Relaxed structures: Fm-3m Al(111) on I4/mmm Sr4P2O(001)

10 cells of Al(111) on 3 of Sr4P2O(001), with [1-21] along [010]; the film is strained by +2.3% and −1.6% in the plane and −0.1% along its normal. The learned potential PET-MAD placed the film on the substrate, for up to three pairs of terminations. DFT then relaxed up to 6 Å on each side of the interface, with the rest of the substrate held and the rest of the film rigid, and the same atoms of each slab alone.

The interface (Al60O9P18Sr36), relaxed in r2SCAN+rVV10:
123
Lattice="4.796 0 0 0 14.3879 0 0 0 50.4" pbc="T T F"
Sr 0.003 0.01 7.28
Sr 0.003 4.806 7.28
Sr 0.003 9.601 7.28
P 2.391 2.393 7.847
P 2.391 7.189 7.847
P 2.391 11.985 7.847
O 4.795 -0.001 9.873
O 4.795 4.795 9.873
O 4.795 9.591 9.873
Sr 2.397 0 9.99
Sr 4.793 2.398 9.993
Sr 2.397 4.796 9.99
Sr 4.793 7.194 9.993
Sr 2.397 9.592 9.99
Sr 4.793 11.99 9.993
P 2.398 2.398 12.201
P 2.398 7.194 12.201
P 2.398 11.99 12.201
Sr 0 0 12.837
Sr 0 4.796 12.837
Sr 0 9.592 12.837
Sr 2.398 2.398 15.229
Sr 2.398 7.194 15.229
Sr 2.398 11.99 15.229
P 0 0 15.865
P 0 4.796 15.865
P 0 9.592 15.865
Sr 2.398 0 18.02
Sr 0 2.398 18.02
O 2.398 2.398 18.02
Sr 2.398 4.796 18.02
Sr 0 7.194 18.02
O 2.398 7.194 18.02
Sr 2.398 9.592 18.02
Sr 0 11.99 18.02
O 2.398 11.99 18.02
P 0 0 20.174
P 0 4.796 20.174
P 0 9.592 20.174
Sr 2.398 2.398 20.811
Sr 2.398 7.194 20.811
Sr 2.398 11.99 20.811
Sr 0 0 23.202
Sr 0 4.796 23.202
Sr 0 9.592 23.202
P 2.398 2.398 23.839
P 2.398 7.194 23.839
P 2.398 11.99 23.839
O 0.012 4.797 25.723
Sr 0.003 2.423 25.93
Sr 0.006 7.17 25.934
O 4.794 0.008 25.964
Sr 2.41 4.797 25.963
O 0.001 9.585 25.975
Sr 2.399 9.596 25.952
Sr 2.396 14.383 25.951
Sr 0.005 11.991 26.053
P 2.396 2.426 28.002
P 2.406 7.165 28.017
P 2.416 11.991 28.143
Sr 4.757 0.156 28.839
Sr 4.765 9.449 28.833
Sr 0.14 4.807 29.15
Al 2.358 2.504 30.364
Al 2.41 7.065 30.389
Al 2.434 11.986 30.557
Al 2.444 0.221 31.665
Al 4.754 2.114 31.678
Al 2.868 4.763 31.743
Al 0.004 7.572 31.682
Al 2.431 9.373 31.673
Al 0.033 10.664 31.796
Al 0.041 13.326 31.796
Al 4.003 0.528 33.947
Al 1.611 1.973 33.921
Al 3.97 6.226 33.935
Al 1.611 7.67 33.936
Al 3.974 3.417 33.954
Al 1.537 4.826 34.004
Al 4.003 9.114 33.956
Al 1.617 10.59 34.017
Al 3.987 12.013 34.005
Al 1.616 13.446 34.018
Al 0.809 0.506 36.276
Al 3.207 1.945 36.276
Al 0.809 3.384 36.276
Al 3.207 4.823 36.276
Al 0.809 6.261 36.276
Al 3.207 7.7 36.276
Al 0.809 9.139 36.276
Al 3.207 10.578 36.276
Al 0.809 12.017 36.276
Al 3.207 13.455 36.276
Al 2.408 0.506 38.571
Al 0.01 1.945 38.571
Al 2.408 3.384 38.571
Al 0.01 4.823 38.571
Al 2.408 6.261 38.571
Al 0.01 7.7 38.571
Al 2.408 9.139 38.571
Al 0.01 10.578 38.571
Al 2.408 12.017 38.571
Al 0.01 13.455 38.571
Al 4.036 0.502 40.861
Al 1.638 1.941 40.861
Al 4.036 3.38 40.861
Al 1.638 4.819 40.861
Al 4.036 6.257 40.861
Al 1.638 7.696 40.861
Al 4.036 9.135 40.861
Al 1.638 10.574 40.861
Al 4.036 12.013 40.861
Al 1.638 13.451 40.861
Al 0.855 0.496 43.175
Al 3.253 1.935 43.175
Al 0.855 3.373 43.175
Al 3.253 4.812 43.175
Al 0.855 6.251 43.175
Al 3.253 7.69 43.175
Al 0.855 9.129 43.175
Al 3.253 10.568 43.175
Al 0.855 12.006 43.175
Al 3.253 13.445 43.175

The strained slab of Fm-3m Al(111) alone (Al60), relaxed in r2SCAN+rVV10:
60
Lattice="4.796 0 0 0 14.3879 0 0 0 25.6" pbc="T T F"
Al 2.419 0.513 7.033
Al 0.021 1.952 7.033
Al 2.419 3.391 7.033
Al 0.021 4.83 7.033
Al 2.419 6.269 7.033
Al 0.021 7.707 7.033
Al 2.419 9.146 7.033
Al 0.021 10.585 7.033
Al 2.419 12.024 7.033
Al 0.021 13.463 7.033
Al 4.03 0.514 9.339
Al 1.632 1.952 9.339
Al 4.03 3.391 9.339
Al 1.632 4.83 9.339
Al 4.03 6.269 9.339
Al 1.632 7.708 9.339
Al 4.03 9.146 9.339
Al 1.632 10.585 9.339
Al 4.03 12.024 9.339
Al 1.632 13.463 9.339
Al 0.854 0.513 11.652
Al 3.252 1.951 11.652
Al 0.854 3.39 11.652
Al 3.252 4.829 11.652
Al 0.854 6.268 11.652
Al 3.252 7.707 11.652
Al 0.854 9.145 11.652
Al 3.252 10.584 11.652
Al 0.854 12.023 11.652
Al 3.252 13.462 11.652
Al 2.453 0.513 13.947
Al 0.055 1.951 13.947
Al 2.453 3.39 13.947
Al 0.055 4.829 13.947
Al 2.453 6.268 13.947
Al 0.055 7.707 13.947
Al 2.453 9.145 13.947
Al 0.055 10.584 13.947
Al 2.453 12.023 13.947
Al 0.055 13.462 13.947
Al 4.081 0.509 16.237
Al 1.683 1.947 16.237
Al 4.081 3.386 16.237
Al 1.683 4.825 16.237
Al 4.081 6.264 16.237
Al 1.683 7.702 16.237
Al 4.081 9.141 16.237
Al 1.683 10.58 16.237
Al 4.081 12.019 16.237
Al 1.683 13.458 16.237
Al 0.899 0.502 18.551
Al 3.297 1.941 18.551
Al 0.899 3.38 18.551
Al 3.297 4.819 18.551
Al 0.899 6.257 18.551
Al 3.297 7.696 18.551
Al 0.899 9.135 18.551
Al 3.297 10.574 18.551
Al 0.899 12.013 18.551
Al 3.297 13.451 18.551
